Relaxed point defects in Zn2GeSiP4 (I-4)

Each is one defect in a periodic cell, named by the atoms that it adds and removes. Nearby atoms may have rearranged, and its site needn't be the most stable one. Unless it was free, the lattice is the bulk crystal's, which may come from another functional.

One interstitial Zn atom (Ge6P24Si6Zn13, charge +2), relaxed in r2SCAN:
49
Lattice="2.7064 -8.1193 -5.2975 2.7064 8.1193 -5.2975 8.1193 -2.7064 5.2975" pbc="T T T"
Zn 5.441 -2.682 -7.919
P 4.077 -4.111 -6.63
P 6.81 -1.266 -6.64
P 4.043 1.327 -6.629
Zn 2.743 -8.092 -5.277
Ge 5.436 -5.413 -5.277
Zn 2.738 -2.723 -5.298
Zn 8.121 -2.655 -5.287
Ge 5.43 0.021 -5.294
Zn 8.126 2.687 -5.306
Zn 2.801 2.75 -5.265
P 6.732 -4.001 -3.958
P 4.125 -1.379 -3.969
P 4.138 -6.784 -3.929
P 12.179 -3.952 -3.879
P 9.55 -1.373 -3.927
P 6.704 1.418 -3.931
P 4.149 4.073 -3.912
Si 5.377 -2.736 -2.712
Zn 8.13 0.028 -2.737
Si 5.42 -8.107 -2.642
Zn 2.733 -5.401 -2.633
Zn 8.057 -5.368 -2.607
Si 10.841 -2.666 -2.617
Zn 2.799 -0.027 -2.608
Si 5.438 2.741 -2.632
P 9.551 -4.032 -1.363
P 6.726 -1.497 -1.35
P 4.123 1.438 -1.351
P 9.507 -9.415 -1.311
P 6.747 -6.828 -1.344
P 4.116 -3.993 -1.343
P 1.337 -1.384 -1.345
P 9.549 1.52 -1.323
P 6.733 4.059 -1.336
Zn 8.136 0.01 -0.137
Ge 8.131 -8.1 0.02
Ge 8.107 -2.849 0.011
Ge 2.738 -2.683 -0.001
Zn 5.354 -0.018 0.012
Ge 8.165 2.881 0.034
P 9.456 -6.732 1.355
P 6.797 -4.139 1.389
P 4.016 -1.317 1.39
P 9.387 -1.337 1.387
P 6.879 1.358 1.38
Si 8.198 -5.387 2.608
Zn 5.44 -2.687 2.668
Si 8.13 0.008 2.759

One interstitial Si atom (Ge6P24Si7Zn12, charge +4), loosely relaxed in r2SCAN:
49
Lattice="2.7064 -8.1193 -5.2975 2.7064 8.1193 -5.2975 8.1193 -2.7064 5.2975" pbc="T T T"
Zn 5.413 -2.702 -7.975
Si 7.908 -0.031 -7.96
Zn 5.364 2.686 -7.959
P 4.093 -4.066 -6.591
P 6.719 -1.32 -6.617
P 4.016 1.313 -6.645
Ge 5.372 5.284 -5.432
Ge 5.446 -5.406 -5.283
Zn 2.746 -2.696 -5.256
Zn 8.085 -2.684 -5.294
Ge 5.371 0.015 -5.29
Zn 2.716 2.73 -5.305
Zn 8.049 2.834 -5.218
Zn 2.739 7.946 -5.239
Ge 10.804 -0.012 -5.106
P 4.038 -6.775 -4.01
P 6.728 1.37 -3.971
P 6.718 -4.019 -3.934
P 12.062 -4.047 -3.922
P 4.127 -1.375 -3.918
P 9.474 -1.425 -3.895
P 4.125 4.038 -3.948
Si 8.115 -8.145 -2.81
Si 5.429 -2.688 -2.664
Si 5.427 2.694 -2.694
Zn 8.072 5.243 -2.676
Zn 8.183 -5.22 -2.621
Si 10.814 -2.69 -2.614
Zn 2.746 -0.005 -2.636
Zn 8.092 0.014 -2.642
Si 10.81 2.694 -2.637
P 6.767 -6.958 -1.45
P 9.467 -9.31 -1.401
P 4.117 -4.04 -1.438
P 1.336 -1.417 -1.391
P 4.105 1.434 -1.357
P 9.492 1.393 -1.362
P 9.563 -3.979 -1.274
P 6.766 -1.439 -1.339
P 6.658 4.007 -1.344
Zn 5.426 -0.005 -0.153
Ge 8.143 2.78 -0.112
Ge 8.17 -2.67 0.03
P 6.871 -4.085 1.333
P 9.425 -6.685 1.372
P 3.895 -1.325 1.385
P 9.489 -1.307 1.374
P 6.91 1.34 1.447
Si 8.308 0.036 2.687

One interstitial Si atom (Ge6P24Si7Zn12, charge +2), relaxed in r2SCAN:
49
Lattice="2.7064 -8.1193 -5.2975 2.7064 8.1193 -5.2975 8.1193 -2.7064 5.2975" pbc="T T T"
Zn 5.416 -2.708 -7.966
Si 7.983 0.004 -7.968
Zn 5.398 2.694 -7.924
P 4.059 -4.106 -6.644
P 6.763 -1.306 -6.641
P 4.025 1.29 -6.647
Ge 5.38 5.364 -5.354
Ge 5.42 -5.418 -5.302
Zn 2.727 -2.723 -5.296
Zn 8.11 -2.691 -5.308
Ge 5.396 0.002 -5.288
Zn 2.726 2.723 -5.326
Zn 8.061 2.764 -5.234
Zn 2.727 8.038 -5.249
Ge 10.81 -0.006 -5.109
P 4.064 -6.777 -3.968
P 6.696 -4.007 -3.966
P 4.111 4.027 -3.958
P 12.101 -4.024 -3.927
P 4.112 -1.396 -3.945
P 9.479 -1.422 -3.881
P 6.708 1.38 -3.937
Si 8.113 -8.102 -2.677
Si 5.406 -2.708 -2.669
Zn 2.723 -0.017 -2.663
Si 5.407 2.711 -2.678
Zn 8.132 5.298 -2.659
Zn 8.107 -5.271 -2.633
Si 10.821 -2.713 -2.624
Zn 8.102 0.019 -2.633
P 4.101 -4.012 -1.372
P 1.326 -1.398 -1.364
P 6.752 -1.44 -1.378
P 4.08 1.433 -1.39
P 9.512 1.41 -1.371
P 6.703 4.007 -1.355
P 9.528 -9.384 -1.348
P 6.687 -6.852 -1.336
P 9.531 -4.005 -1.314
Zn 5.42 0.002 -0.168
Ge 8.155 2.755 -0.058
Ge 8.137 -2.696 0.006
P 6.853 -4.106 1.336
P 9.475 -1.325 1.333
P 9.454 -6.701 1.396
P 3.987 -1.281 1.355
P 6.845 1.302 1.363
Si 8.247 -0.01 2.626
Si 8.127 -5.413 2.654

One interstitial Si atom (Ge6P24Si7Zn12, charge +3, atomic moments summing to 0.5 μB), relaxed in r2SCAN:
49
Lattice="2.7064 -8.1193 -5.2975 2.7064 8.1193 -5.2975 8.1193 -2.7064 5.2975" pbc="T T T"
Zn 5.412 -2.704 -7.969
Si 7.944 -0.009 -7.965
Zn 5.379 2.694 -7.933
P 4.071 -4.086 -6.617
P 6.742 -1.312 -6.632
P 4.017 1.302 -6.644
Ge 5.372 5.325 -5.388
Ge 5.43 -5.413 -5.294
Zn 2.732 -2.704 -5.275
Zn 8.096 -2.689 -5.302
Ge 5.385 0.009 -5.291
Zn 2.72 2.728 -5.312
Zn 2.727 7.995 -5.25
Zn 8.068 2.787 -5.237
Ge 10.807 -0.008 -5.106
P 4.045 -6.773 -3.988
P 6.72 1.376 -3.956
P 6.71 -4.019 -3.949
P 12.082 -4.033 -3.924
P 4.125 -1.389 -3.934
P 9.475 -1.424 -3.89
P 4.116 4.033 -3.948
Si 8.109 -8.118 -2.738
Si 5.42 -2.702 -2.666
Si 5.42 2.702 -2.688
Zn 8.103 5.277 -2.675
Zn 8.149 -5.258 -2.63
Si 10.816 -2.701 -2.619
Zn 2.744 -0.014 -2.65
Zn 8.097 0.017 -2.638
Si 10.82 2.701 -2.638
P 9.494 -9.348 -1.376
P 6.722 -6.9 -1.383
P 4.11 -4.023 -1.397
P 1.332 -1.405 -1.379
P 6.76 -1.442 -1.359
P 4.096 1.435 -1.372
P 9.499 1.402 -1.363
P 6.683 4.01 -1.354
P 9.543 -3.992 -1.297
Zn 5.424 -0.004 -0.158
Ge 8.149 2.773 -0.084
Ge 8.155 -2.683 0.018
P 6.862 -4.098 1.332
P 9.439 -6.692 1.387
P 3.94 -1.294 1.366
P 9.486 -1.321 1.356
P 6.88 1.307 1.396
Si 8.279 0.009 2.654

One interstitial Si atom (Ge6P24Si7Zn12, charge +1, atomic moments summing to 0.5 μB), relaxed in r2SCAN:
49
Lattice="2.7064 -8.1193 -5.2975 2.7064 8.1193 -5.2975 8.1193 -2.7064 5.2975" pbc="T T T"
Zn 5.416 -2.713 -7.983
Si 8 0.003 -7.952
Zn 5.409 2.689 -7.936
P 4.08 -4.116 -6.654
P 4.024 1.288 -6.654
P 6.748 -1.308 -6.646
Ge 5.428 -5.422 -5.293
Zn 2.744 -2.735 -5.311
Zn 8.11 -2.69 -5.324
Ge 5.389 -0.002 -5.286
Zn 2.734 8.03 -5.255
Zn 8.057 2.774 -5.241
Ge 10.812 -0.01 -5.116
P 4.076 -6.788 -3.967
P 6.702 -3.998 -3.959
P 4.106 4.019 -3.977
P 12.102 -4.026 -3.943
P 4.102 -1.393 -3.935
P 9.48 -1.426 -3.885
P 6.699 1.387 -3.94
Si 5.402 -2.708 -2.662
Zn 2.71 -0.004 -2.658
Si 5.398 2.722 -2.68
Zn 8.135 5.299 -2.657
Si 8.118 -8.112 -2.638
Zn 8.105 -5.278 -2.624
Si 10.827 -2.723 -2.635
Zn 8.105 0.026 -2.636
P 4.093 -4.015 -1.378
P 1.31 -1.405 -1.388
P 6.746 -1.425 -1.375
P 4.088 1.427 -1.381
P 9.529 1.427 -1.4
P 6.705 4.012 -1.37
P 9.541 -9.402 -1.33
P 6.671 -6.845 -1.32
P 9.534 -4.003 -1.311
Ge 2.683 -2.721 -0.053
Zn 5.418 0.001 -0.123
Ge 8.144 2.726 -0.066
Ge 8.136 -2.688 0.004
Zn 10.833 0.018 -0.046
P 6.847 -4.098 1.328
P 9.465 -1.311 1.331
P 9.466 -6.706 1.379
P 4.009 -1.269 1.401
P 6.82 1.291 1.415
Si 8.132 -5.411 2.621
Si 8.226 -0.009 2.642

One interstitial Ge atom (Ge7P24Si6Zn12, charge +4), loosely relaxed in r2SCAN:
49
Lattice="2.7064 -8.1193 -5.2975 2.7064 8.1193 -5.2975 8.1193 -2.7064 5.2975" pbc="T T T"
Zn 5.422 -2.698 -7.976
Si 7.892 -0.037 -7.962
Zn 5.358 2.685 -7.963
P 4.108 -4.049 -6.581
P 6.718 -1.325 -6.605
P 4.016 1.312 -6.644
Ge 5.354 5.262 -5.45
Ge 5.444 -5.397 -5.272
Zn 2.749 -2.687 -5.254
Zn 8.093 -2.686 -5.283
Ge 5.37 0.015 -5.286
Zn 2.711 2.723 -5.304
Zn 2.739 7.946 -5.252
Zn 8.053 2.827 -5.224
Ge 10.812 -0.016 -5.107
P 4.029 -6.777 -4.015
P 6.733 1.367 -3.97
P 6.716 -4.014 -3.922
P 12.073 -4.048 -3.922
P 4.122 -1.366 -3.907
P 9.482 -1.424 -3.889
P 4.117 4.029 -3.948
Ge 8.122 -8.171 -2.844
Si 5.421 -2.686 -2.657
Si 5.431 2.696 -2.695
Zn 8.045 5.235 -2.69
Zn 8.188 -5.214 -2.621
Si 10.818 -2.694 -2.613
Zn 2.736 0 -2.627
Zn 8.094 0.009 -2.64
Si 10.811 2.696 -2.65
P 9.521 -9.335 -1.355
P 6.735 -6.949 -1.424
P 4.115 -4.054 -1.442
P 1.33 -1.427 -1.395
P 4.097 1.449 -1.359
P 9.505 1.392 -1.374
P 9.563 -3.971 -1.267
P 6.765 -1.438 -1.335
P 6.661 4.002 -1.336
Zn 5.412 0.003 -0.176
Ge 8.167 2.777 -0.124
Ge 8.169 -2.664 0.036
P 6.865 -4.082 1.328
P 3.832 -1.366 1.348
P 9.427 -6.68 1.365
P 9.483 -1.302 1.382
P 6.962 1.402 1.444
Si 8.321 0.054 2.701

One interstitial Ge atom (Ge7P24Si6Zn12, charge +2), loosely relaxed in r2SCAN:
49
Lattice="2.7064 -8.1193 -5.2975 2.7064 8.1193 -5.2975 8.1193 -2.7064 5.2975" pbc="T T T"
Zn 5.46 -2.512 -7.721
P 4.15 1.177 -6.776
P 3.966 -4.166 -6.601
P 6.908 -1.236 -6.565
Zn 2.845 2.471 -5.517
Ge 5.425 -5.441 -5.287
Ge 5.446 -0.009 -5.259
Ge 10.782 -0.01 -5.295
Zn 8.13 -2.735 -5.246
P 4.106 -6.819 -3.971
P 12.075 -4.033 -3.987
P 4.108 -1.392 -3.961
P 4.138 3.988 -3.996
P 6.691 -4.029 -3.942
P 9.521 -1.403 -3.922
P 6.718 1.408 -3.934
Si 5.426 -8.101 -2.679
Zn 2.736 -5.389 -2.714
Si 5.389 -2.715 -2.666
Si 10.796 -2.744 -2.661
Zn 2.714 -0.016 -2.662
Zn 8.085 -0.039 -2.65
Si 5.381 2.66 -2.652
Zn 8.088 -5.409 -2.648
P 6.725 -6.825 -1.364
P 4.072 -4.008 -1.375
P 9.487 -4.02 -1.364
P 1.29 -1.408 -1.398
P 6.699 -1.423 -1.367
P 4.071 1.392 -1.364
P 9.484 1.41 -1.395
P 6.647 4.055 -1.436
P 9.426 -9.478 -1.325
Ge 2.693 -2.673 -0.069
Ge 7.977 2.757 -0.097
Zn 5.394 -5.413 -0.032
Zn 10.79 -5.388 0.018
Ge 8.075 -2.734 -0.046
Zn 5.384 -0.03 -0.022
Zn 10.828 5.392 -0.015
P 9.4 -6.747 1.329
P 6.798 -4.108 1.329
P 3.973 -1.328 1.331
P 6.755 1.31 1.341
Ge 9.773 1.322 1.292
P 9.372 -1.36 1.357
Si 8.116 -5.416 2.595
Zn 5.39 -2.713 2.586
Si 8.001 -0.065 2.692

One interstitial Ge atom (Ge7P24Si6Zn12, charge +3, atomic moments summing to 0.6 μB), relaxed in r2SCAN:
49
Lattice="2.7064 -8.1193 -5.2975 2.7064 8.1193 -5.2975 8.1193 -2.7064 5.2975" pbc="T T T"
Zn 5.416 -2.703 -7.969
Si 7.936 -0.023 -7.958
Zn 5.377 2.695 -7.938
P 4.082 -4.077 -6.608
P 6.739 -1.322 -6.619
P 4.019 1.302 -6.644
Ge 5.341 5.302 -5.407
Ge 5.432 -5.408 -5.284
Zn 2.735 -2.701 -5.273
Zn 8.103 -2.694 -5.291
Ge 5.382 0.008 -5.287
Zn 8.053 2.794 -5.227
Zn 2.749 8.001 -5.245
Ge 10.81 -0.01 -5.112
P 4.052 -6.772 -3.98
P 6.716 1.372 -3.95
P 6.71 -4.018 -3.94
P 12.098 -4.022 -3.924
P 4.124 -1.388 -3.926
P 9.481 -1.422 -3.887
P 4.1 4.019 -3.948
Ge 8.112 -8.121 -2.782
Si 5.416 -2.703 -2.659
Si 5.418 2.702 -2.685
Si 10.818 2.701 -2.651
Zn 8.092 5.281 -2.681
Zn 8.157 -5.259 -2.628
Si 10.819 -2.7 -2.62
Zn 2.739 -0.014 -2.644
Zn 8.097 0.014 -2.637
P 4.102 -4.029 -1.399
P 1.322 -1.411 -1.387
P 6.76 -1.442 -1.355
P 4.088 1.441 -1.37
P 9.506 1.404 -1.373
P 6.685 4.013 -1.354
P 9.541 -9.369 -1.332
P 6.682 -6.881 -1.339
P 9.548 -3.991 -1.294
Zn 5.417 -0.001 -0.174
Ge 8.177 2.793 -0.101
Ge 8.155 -2.684 0.018
Zn 10.829 0.011 -0.017
P 6.858 -4.093 1.329
P 3.876 -1.348 1.326
P 9.44 -6.692 1.38
P 9.483 -1.324 1.359
P 6.945 1.365 1.367
Si 8.293 0.022 2.661

One interstitial Ge atom (Ge7P24Si6Zn12, charge +1, atomic moments summing to 0.5 μB), loosely relaxed in r2SCAN:
49
Lattice="2.7064 -8.1193 -5.2975 2.7064 8.1193 -5.2975 8.1193 -2.7064 5.2975" pbc="T T T"
Zn 5.333 -2.368 -7.673
P 4.155 1.188 -6.799
P 3.95 -4.16 -6.582
P 6.91 -1.233 -6.551
Ge 5.425 -5.436 -5.294
Zn 8.145 -2.749 -5.258
Ge 5.434 0.007 -5.256
Ge 10.783 -0.014 -5.312
Zn 8.089 2.687 -5.343
P 4.106 -6.818 -3.981
P 12.073 -3.976 -3.967
P 4.1 -1.379 -3.956
P 4.181 3.948 -3.997
P 6.688 -4.021 -3.947
P 9.488 -1.368 -3.929
P 6.713 1.405 -3.927
Si 5.422 -8.103 -2.682
Zn 2.739 -5.381 -2.728
Zn 8.101 -5.406 -2.666
Si 5.389 -2.708 -2.665
Si 10.776 -2.703 -2.689
Zn 2.689 0.007 -2.681
Zn 8.069 5.377 -2.691
Zn 8.072 -0.022 -2.642
Si 5.4 2.659 -2.637
P 9.43 -9.47 -1.357
P 6.729 -6.82 -1.382
P 4.071 -4.004 -1.381
P 9.495 -4.008 -1.385
P 1.278 -1.406 -1.406
P 6.704 -1.435 -1.359
P 4.068 1.389 -1.373
P 9.503 1.392 -1.394
P 6.69 3.994 -1.375
Zn 10.862 -0.272 -0.324
Ge 2.682 -2.672 -0.067
Zn 10.776 -5.372 0.023
Ge 8.065 -2.771 -0.028
Zn 5.384 -0.027 -0.022
Ge 8.075 2.698 -0.022
P 9.389 -6.742 1.324
P 6.763 -4.142 1.331
P 3.974 -1.329 1.333
P 9.387 -1.344 1.303
P 6.768 1.301 1.344
Ge 9.98 1.234 1.443
Si 8.094 -5.428 2.598
Si 8.024 -0.063 2.658
Zn 8.106 -2.713 5.263

P in place of one Zn atom (Ge6P25Si6Zn11, charge +3), relaxed in r2SCAN:
48
Lattice="2.7064 -8.1193 -5.2975 2.7064 8.1193 -5.2975 8.1193 -2.7064 5.2975" pbc="T T T"
Zn 5.483 -2.715 -7.937
Si 8.106 -0.078 -7.918
Zn 5.336 2.726 -7.941
P 4.016 -4.086 -6.673
P 6.783 -1.317 -6.606
P 4.037 1.299 -6.635
Ge 5.42 -5.391 -5.382
Zn 8.09 -2.766 -5.277
Ge 5.393 -0.003 -5.269
Zn 2.727 2.718 -5.304
Zn 8.093 2.693 -5.314
Ge 10.77 0.007 -5.217
Ge 5.444 5.4 -5.223
P 4.045 -6.835 -3.993
P 12.193 -3.99 -3.985
P 6.657 -4.074 -3.915
P 4.08 -1.399 -3.932
P 9.485 -1.413 -3.933
P 6.714 1.381 -3.949
P 4.12 4.012 -3.938
Zn 8.126 -5.416 -2.658
Si 5.387 -2.704 -2.651
Zn 2.731 0.059 -2.664
Si 5.427 2.689 -2.662
Si 10.742 2.721 -2.677
Zn 8.125 5.337 -2.654
Si 10.832 -2.642 -2.642
Zn 8.083 -0.008 -2.645
P 6.736 -6.838 -1.385
P 4.054 -3.996 -1.378
P 9.531 -4.012 -1.403
P 6.715 -1.417 -1.357
P 4.117 1.403 -1.352
P 9.516 1.382 -1.374
P 9.545 -9.469 -1.306
P 1.287 -1.342 -1.311
P 6.722 3.988 -1.345
Ge 8.129 2.671 -0.068
Zn 10.814 -5.392 -0.015
Ge 8.139 -2.697 -0.05
Zn 5.446 0.016 0.008
P 6.819 -4.083 1.292
P 9.444 -1.327 1.316
P 9.408 -6.686 1.357
P 4.046 -1.305 1.387
P 6.859 1.323 1.385
Si 8.205 -0.012 2.616
P 8.118 -2.705 5.294

Zn in place of one P atom (Ge6P23Si6Zn13, charge +1), relaxed in r2SCAN:
48
Lattice="2.7064 -8.1193 -5.2975 2.7064 8.1193 -5.2975 8.1193 -2.7064 5.2975" pbc="T T T"
Zn 5.358 -2.773 -8.035
Si 8.07 -0.042 -8.001
Zn 5.359 2.69 -7.964
P 6.77 -1.405 -6.79
P 3.985 -4.095 -6.663
P 3.979 1.267 -6.69
Ge 5.465 -0.065 -5.454
Ge 5.355 -5.393 -5.298
Zn 8.027 -2.652 -5.273
P 4.076 -6.804 -3.956
P 12.11 -4.013 -3.959
P 4.11 -1.351 -4.006
P 9.507 -1.384 -3.979
P 4.141 3.986 -3.983
P 6.669 -4.018 -3.948
Zn 6.534 1.385 -3.937
Zn 8.068 -5.403 -2.653
Si 5.37 -2.682 -2.71
Si 10.789 -2.719 -2.672
Zn 2.734 0.043 -2.681
Zn 8.323 -0.117 -2.467
Si 5.436 2.858 -2.496
P 9.496 -9.4 -1.364
P 6.699 -6.898 -1.372
P 4.052 -3.992 -1.384
P 9.449 -3.984 -1.366
P 1.336 -1.382 -1.383
P 6.673 -1.367 -1.392
P 4.074 1.481 -1.35
P 9.503 1.489 -1.336
P 6.733 4.144 -1.251
Zn 5.644 -5.225 -0.222
Ge 8.125 -8.116 0
Zn 10.79 -5.38 -0.019
Ge 2.688 -2.691 -0.007
Ge 8.094 -2.651 -0.014
Zn 5.376 0.05 -0.021
Zn 10.822 -0.033 -0.009
Ge 8.075 2.754 0.022
P 9.402 -6.705 1.34
P 4.003 -1.3 1.316
P 6.786 1.337 1.349
P 6.802 -4.047 1.377
P 9.39 -1.284 1.359
Si 8.13 -5.384 2.631
Si 8.086 0.026 2.643
Zn 5.379 -2.656 2.655
Zn 8.105 -2.707 5.27

Zn in place of one P atom (Ge6P23Si6Zn13, charge +3), loosely relaxed in r2SCAN:
48
Lattice="2.7064 -8.1193 -5.2975 2.7064 8.1193 -5.2975 8.1193 -2.7064 5.2975" pbc="T T T"
Zn 5.369 -2.752 -7.97
Zn 5.397 2.693 -7.967
P 4.023 -4.123 -6.654
P 6.856 -1.385 -6.726
P 4.055 1.276 -6.663
Ge 5.431 -0.131 -5.401
Ge 5.373 -5.41 -5.265
Zn 8.092 -2.686 -5.227
P 12.146 -4.029 -3.966
P 4.13 -1.379 -3.97
P 9.583 -1.429 -3.964
P 4.126 3.993 -4.013
P 4.091 -6.82 -3.949
P 6.708 -4.045 -3.94
Zn 6.709 1.41 -3.856
Si 5.407 -8.134 -2.685
Si 5.404 -2.719 -2.678
Zn 2.7 0.017 -2.686
Zn 8.112 -5.423 -2.635
Si 10.847 -2.758 -2.62
Si 5.291 2.903 -2.465
Zn 8.357 -0.217 -2.448
P 9.512 -9.423 -1.363
P 6.739 -6.893 -1.351
P 4.065 -4.015 -1.374
P 1.337 -1.396 -1.377
P 6.684 -1.391 -1.371
P 4.063 1.429 -1.367
P 9.497 1.456 -1.368
P 9.478 -4.001 -1.348
P 6.756 4.069 -1.309
Zn 5.65 -5.241 -0.218
Ge 8.168 -8.127 0.012
Zn 10.794 -5.416 -0.026
Ge 2.71 -2.678 -0.013
Ge 8.107 -2.677 -0.004
Zn 10.809 -0.053 -0.023
Zn 5.387 0.037 -0.014
Ge 8.091 2.705 0.046
P 4.015 -1.304 1.325
P 9.403 -1.308 1.35
P 9.427 -6.721 1.357
P 6.808 -4.071 1.391
P 6.793 1.31 1.36
Si 8.143 -5.402 2.635
Zn 5.393 -2.656 2.648
Si 8.105 0.001 2.647
Zn 8.126 -2.715 5.273

Zn in place of one P atom (Ge6P23Si6Zn13, charge -1), relaxed in r2SCAN:
48
Lattice="2.7064 -8.1193 -5.2975 2.7064 8.1193 -5.2975 8.1193 -2.7064 5.2975" pbc="T T T"
Zn 5.402 -2.729 -7.979
Si 8.103 -0.043 -7.95
Zn 5.388 2.687 -7.882
P 3.989 -4.108 -6.655
P 6.76 -1.334 -6.698
P 3.971 1.246 -6.659
Ge 5.331 -5.408 -5.251
Zn 8.057 -2.676 -5.296
Ge 5.411 -0.006 -5.291
Zn 2.75 2.719 -5.304
Ge 5.441 5.362 -5.273
P 12.126 -4.028 -3.954
P 4.074 -1.445 -3.964
P 9.539 -1.411 -3.991
P 4.072 -6.82 -3.899
P 6.676 -4.021 -3.938
Zn 6.671 1.451 -3.942
P 4.125 4.009 -3.928
Zn 8.122 -5.414 -2.697
Si 10.813 -2.716 -2.682
Zn 2.746 0.003 -2.661
Zn 8.334 0.05 -2.68
Si 5.381 -2.723 -2.647
Zn 8.104 5.384 -2.646
Si 5.38 2.703 -2.528
P 6.727 -1.311 -1.452
P 9.54 -9.447 -1.376
P 6.794 -6.876 -1.422
P 9.473 -3.987 -1.383
P 1.38 -1.432 -1.356
P 4.151 -4.085 -1.272
P 4.013 1.458 -1.29
P 9.56 1.481 -1.344
P 6.696 4.057 -1.289
Ge 8.148 -8.15 -0.029
Zn 10.772 -5.42 -0.011
Ge 8.132 -2.62 -0.047
Zn 0.032 -0.033 -0.011
Zn 5.384 0.026 -0.021
Ge 8.114 2.743 -0.013
Zn 5.605 -5.533 0.056
P 6.87 -4.04 1.316
P 4.014 -1.326 1.346
P 9.449 -1.287 1.343
P 6.839 1.32 1.321
P 9.411 -6.751 1.362
Si 8.154 -5.372 2.622
Si 8.123 -0.001 2.626

Zn in place of one P atom (Ge6P23Si6Zn13, charge -3), loosely relaxed in r2SCAN:
48
Lattice="2.7064 -8.1193 -5.2975 2.7064 8.1193 -5.2975 8.1193 -2.7064 5.2975" pbc="T T T"
Zn 5.392 -2.689 -7.98
Si 8.107 -0.018 -7.958
Zn 5.401 2.727 -7.878
P 3.948 -4.076 -6.682
P 6.755 -1.298 -6.698
P 3.991 1.262 -6.68
Ge 5.307 -5.389 -5.291
Zn 8.048 -2.663 -5.297
Ge 5.444 0.056 -5.259
Zn 2.761 2.696 -5.275
Ge 5.435 5.386 -5.29
Zn 8.168 2.607 -5.177
P 6.623 -3.975 -3.956
P 12.112 -4.019 -3.973
P 4.014 -1.387 -4.045
P 9.528 -1.419 -3.977
P 4.061 -6.808 -3.908
P 4.108 4.069 -3.923
Zn 6.7 1.36 -3.837
Zn 8.073 -5.375 -2.706
Si 10.811 -2.694 -2.699
Si 5.337 -2.618 -2.699
Zn 2.705 0.039 -2.69
Zn 8.276 0.045 -2.721
Zn 8.106 5.385 -2.663
Si 5.41 2.748 -2.636
Si 10.818 2.7 -2.62
P 6.731 -1.248 -1.521
P 9.523 -9.414 -1.391
P 6.743 -6.826 -1.398
P 9.447 -3.953 -1.414
P 1.359 -1.418 -1.364
P 4.013 1.523 -1.362
P 4.173 -4.01 -1.311
P 9.553 1.402 -1.297
P 6.68 4.073 -1.313
Ge 8.008 -2.664 -0.054
Zn 5.372 0.063 -0.109
Ge 8.11 -8.136 -0.028
Zn 10.705 -5.389 -0.042
Zn 0.014 -0.013 -0.022
Ge 8.107 2.732 -0.044
P 4.027 -1.293 1.322
P 9.386 -1.296 1.308
P 6.795 1.343 1.299
P 9.393 -6.74 1.359
P 6.856 -4.125 1.383
Si 8.098 0.019 2.588

Zn in place of one P atom (Ge6P23Si6Zn13, charge +2, atomic moments summing to 0.6 μB), relaxed in r2SCAN:
48
Lattice="2.7064 -8.1193 -5.2975 2.7064 8.1193 -5.2975 8.1193 -2.7064 5.2975" pbc="T T T"
Zn 5.345 -2.748 -7.998
Zn 5.369 2.701 -7.97
P 6.81 -1.389 -6.764
P 3.987 -4.101 -6.661
P 4.005 1.28 -6.684
Ge 5.43 -0.1 -5.438
Ge 5.353 -5.393 -5.29
Zn 8.056 -2.665 -5.254
P 4.074 -6.802 -3.958
P 6.68 -4.026 -3.952
P 12.12 -4.008 -3.969
P 4.104 -1.357 -3.992
P 9.539 -1.398 -3.979
P 4.118 4.009 -3.999
Zn 6.572 1.39 -3.905
Si 5.378 -8.139 -2.705
Si 5.379 -2.691 -2.704
Si 10.806 -2.733 -2.651
Zn 2.703 0.043 -2.691
Zn 8.08 -5.406 -2.649
Zn 8.336 -0.155 -2.466
Si 5.35 2.89 -2.49
P 9.496 -9.4 -1.367
P 6.706 -6.886 -1.368
P 4.048 -3.99 -1.387
P 9.452 -3.986 -1.361
P 1.329 -1.381 -1.388
P 6.672 -1.37 -1.392
P 4.059 1.462 -1.362
P 9.489 1.488 -1.36
P 6.736 4.112 -1.287
Zn 5.642 -5.216 -0.231
Ge 8.134 -8.111 -0.004
Zn 10.778 -5.388 -0.022
Ge 2.69 -2.673 -0.015
Ge 8.092 -2.654 -0.015
Zn 5.376 0.048 -0.024
Zn 10.807 -0.024 -0.026
Ge 8.075 2.74 0.031
P 9.401 -6.706 1.345
P 4.003 -1.296 1.315
P 9.388 -1.282 1.342
P 6.78 1.333 1.347
P 6.793 -4.045 1.376
Si 8.125 -5.38 2.623
Si 8.085 0.022 2.636
Zn 5.38 -2.645 2.651
Zn 8.109 -2.702 5.263

Zn in place of one P atom (Ge6P23Si6Zn13, charge -2, atomic moments summing to 0.5 μB), relaxed in r2SCAN:
48
Lattice="2.7064 -8.1193 -5.2975 2.7064 8.1193 -5.2975 8.1193 -2.7064 5.2975" pbc="T T T"
Zn 5.381 -2.695 -7.988
Si 8.088 -0.025 -7.961
Zn 5.38 2.714 -7.892
P 3.969 -4.09 -6.67
P 6.742 -1.308 -6.702
P 3.968 1.266 -6.675
Ge 5.323 -5.399 -5.277
Zn 8.044 -2.656 -5.298
Ge 5.427 0.052 -5.284
Zn 2.739 2.726 -5.302
Ge 5.42 5.384 -5.289
Zn 8.237 2.613 -5.239
P 6.64 -3.992 -3.951
P 12.098 -4.014 -3.969
P 4.052 -1.402 -4.008
P 9.516 -1.395 -3.98
P 4.057 -6.805 -3.916
Zn 6.69 1.429 -3.903
P 4.092 4.056 -3.933
Zn 8.093 -5.384 -2.708
Si 5.348 -2.669 -2.671
Si 10.798 -2.688 -2.698
Zn 2.723 0.026 -2.678
Zn 8.249 0.067 -2.719
Zn 8.088 5.398 -2.661
Si 5.383 2.743 -2.605
P 6.729 -1.315 -1.455
P 9.514 -9.419 -1.386
P 6.76 -6.847 -1.425
P 9.458 -3.966 -1.398
P 1.353 -1.415 -1.371
P 4.14 -4.04 -1.302
P 9.537 1.449 -1.34
P 4.018 1.495 -1.337
P 6.674 4.076 -1.308
Zn 5.375 0.041 -0.067
Ge 8.111 -8.133 -0.031
Zn 10.744 -5.4 -0.026
Ge 8.084 -2.64 -0.039
Ge 8.099 2.746 -0.041
P 6.845 -4.067 1.334
P 4.003 -1.3 1.326
P 9.414 -1.277 1.33
P 6.809 1.34 1.304
P 9.392 -6.736 1.352
Si 8.118 -5.387 2.635
Si 8.1 0.021 2.608
Zn 8.125 -2.722 5.275
